Relaxed structures: I4/mmm In(110) on C2/m Hf2Te(001)

10 cells of In(110) on 4 of Hf2Te(001), with [3-3-1] along [010]; the film is strained by +1.7% and +0.8% in the plane and −2.2% along its normal. The learned potential PET-MAD placed the film on the substrate, for up to three pairs of terminations. DFT then relaxed up to 6 Å on each side of the interface, with the rest of the substrate held and the rest of the film rigid, and the same atoms of each slab alone.

The interface (Hf64In50Te32), relaxed in r2SCAN+rVV10:
146
Lattice="-7.4694 0 0 0 -15.1567 0 0 0 43.2" pbc="T T F"
Te -3.734 -13.094 6.907
Te 0 -13.094 6.907
Te -5.602 -5.516 6.907
Te -1.867 -5.516 6.907
Hf -5.604 -10.977 7.303
Hf -1.869 -10.977 7.303
Hf -3.737 -3.398 7.303
Hf -0.002 -3.398 7.303
Te -7.468 -8.817 7.588
Te -3.733 -8.817 7.588
Te -5.601 -1.238 7.588
Te -1.866 -1.238 7.588
Hf -5.602 -13.826 9.121
Hf -1.867 -13.826 9.121
Hf -3.735 -6.247 9.121
Hf 0 -6.247 9.121
Hf -3.736 -11.353 9.565
Hf -0.001 -11.353 9.565
Hf -5.603 -3.774 9.565
Hf -1.868 -3.774 9.565
Hf -5.602 -8.895 9.92
Hf -1.867 -8.895 9.92
Hf -3.734 -1.317 9.92
Hf 0 -1.317 9.92
Hf -3.735 -13.929 11.478
Hf 0 -13.929 11.478
Hf -5.602 -6.351 11.478
Hf -1.867 -6.351 11.478
Hf -5.602 -11.478 11.879
Hf -1.867 -11.478 11.879
Hf -3.735 -3.9 11.879
Hf 0 -3.9 11.879
Hf -3.735 -9.036 12.285
Hf 0 -9.036 12.285
Hf -5.602 -1.458 12.285
Hf -1.867 -1.458 12.285
Te -5.602 -13.997 13.739
Te -1.867 -13.997 13.739
Te -3.735 -6.419 13.739
Te 0 -6.419 13.739
Te -5.602 -9.675 14.427
Te -1.867 -9.675 14.427
Te -3.735 -2.097 14.427
Te 0 -2.097 14.427
Hf -3.735 -11.891 14.452
Hf 0 -11.891 14.452
Hf -5.602 -4.313 14.452
Hf -1.867 -4.313 14.452
Te -3.735 -13.209 17.023
Te 0 -13.209 17.023
Hf -5.602 -10.993 16.998
Hf -1.867 -10.993 16.998
Te -5.602 -5.63 17.023
Te -1.867 -5.63 17.023
Hf -3.735 -3.414 16.998
Hf 0 -3.414 16.998
Te -3.735 -8.887 17.71
Te 0 -8.887 17.71
Te -5.602 -1.308 17.71
Te -1.867 -1.308 17.71
Hf -5.602 -13.848 19.164
Hf -1.867 -13.848 19.164
Hf -3.735 -6.27 19.164
Hf 0 -6.27 19.164
Hf -3.735 -11.406 19.57
Hf 0 -11.406 19.57
Hf -5.602 -3.828 19.57
Hf -1.867 -3.828 19.57
Hf -5.602 -8.955 19.972
Hf -1.867 -8.955 19.972
Hf -3.735 -1.376 19.972
Hf 0 -1.376 19.972
Hf -3.738 -13.874 21.51
Hf -0.008 -13.874 21.515
Hf -5.595 -6.297 21.521
Hf -1.872 -6.297 21.513
Hf -5.608 -11.435 21.94
Hf -7.462 -3.86 21.941
Hf -3.739 -3.873 21.93
Hf -1.869 -11.434 21.963
Hf -3.727 -8.994 22.313
Hf -0.013 -8.982 22.324
Hf -5.608 -1.408 22.266
Hf -1.869 -1.412 22.3
Te -1.869 -13.955 23.768
Te -5.619 -13.931 23.772
Te -3.714 -6.346 23.808
Te -0.019 -6.337 23.764
Te -5.622 -9.678 24.45
Te -7.448 -2.067 24.4
Te -3.758 -2.102 24.409
Hf -3.724 -11.871 24.479
Te -1.853 -9.658 24.506
Hf -5.607 -4.321 24.587
Hf -0.03 -11.942 24.829
Hf -1.852 -4.291 24.811
In -7.391 -14.564 26.776
In -5.912 -7.206 26.815
In -1.648 -6.601 26.84
In -2.235 -12.504 27.082
In -5.243 -12.138 27.076
In -1.877 -2.01 27.14
In -3.968 -4.402 27.209
In -7.07 -4.132 27.22
In -4.39 -0.094 27.15
In -0.028 -10.142 27.364
In -3.63 -7.734 28.765
In -7.087 -1.448 29.188
In -0.433 -7.986 29.343
In -2.274 -14.586 29.422
In -4.878 -10.316 29.433
In -4.078 -2.245 29.493
In -1.549 -4.404 29.576
In -5.941 -13.463 29.679
In -1.676 -11.232 29.695
In -5.676 -5.492 29.705
In -0.618 -13.839 31.903
In -3.606 -12.324 31.903
In -6.594 -10.808 31.903
In -2.112 -9.292 31.903
In -5.1 -7.777 31.903
In -0.618 -6.261 31.903
In -3.606 -4.745 31.903
In -6.594 -3.23 31.903
In -2.112 -1.714 31.903
In -5.1 -0.198 31.903
In -2.858 -14.602 34.187
In -5.846 -13.087 34.187
In -1.364 -11.571 34.187
In -4.352 -10.055 34.187
In -7.34 -8.54 34.187
In -2.858 -7.024 34.187
In -5.846 -5.508 34.187
In -1.364 -3.993 34.187
In -4.352 -2.477 34.187
In -7.34 -0.961 34.187
In -0.617 -13.841 36.471
In -3.605 -12.325 36.471
In -6.593 -10.809 36.471
In -2.111 -9.294 36.471
In -5.099 -7.778 36.471
In -0.617 -6.262 36.471
In -3.605 -4.747 36.471
In -6.593 -3.231 36.471
In -2.111 -1.715 36.471
In -5.099 -0.199 36.471

The strained slab of I4/mmm In(110) alone (In50), relaxed in r2SCAN+rVV10:
50
Lattice="-7.4694 0 0 0 -15.1567 0 0 0 22.4" pbc="T T F"
In -0.791 -13.821 6.626
In -3.78 -12.296 6.63
In -6.767 -10.779 6.625
In -2.296 -9.26 6.619
In -5.294 -7.759 6.644
In -0.802 -6.246 6.637
In -3.8 -4.708 6.63
In -6.78 -3.202 6.624
In -2.293 -1.682 6.621
In -5.274 -0.162 6.617
In -3.028 -14.574 8.932
In -6.016 -13.066 8.93
In -1.522 -11.543 8.918
In -4.513 -10.037 8.935
In -0.054 -8.527 8.945
In -3.043 -6.993 8.926
In -6.033 -5.476 8.936
In -1.55 -3.959 8.924
In -4.536 -2.438 8.926
In -0.044 -0.934 8.928
In -0.772 -13.818 11.215
In -3.759 -12.303 11.215
In -6.747 -10.787 11.215
In -2.265 -9.271 11.215
In -5.253 -7.756 11.215
In -0.772 -6.24 11.215
In -3.759 -4.724 11.215
In -6.747 -3.209 11.215
In -2.265 -1.693 11.215
In -5.253 -0.177 11.215
In -3.011 -14.582 13.499
In -5.999 -13.066 13.499
In -1.518 -11.55 13.499
In -4.505 -10.035 13.499
In -0.024 -8.519 13.499
In -3.011 -7.003 13.499
In -5.999 -5.487 13.499
In -1.518 -3.972 13.499
In -4.505 -2.456 13.499
In -0.024 -0.94 13.499
In -0.77 -13.82 15.783
In -3.758 -12.304 15.783
In -6.746 -10.788 15.783
In -2.264 -9.273 15.783
In -5.252 -7.757 15.783
In -0.77 -6.241 15.783
In -3.758 -4.726 15.783
In -6.746 -3.21 15.783
In -2.264 -1.694 15.783
In -5.252 -0.178 15.783
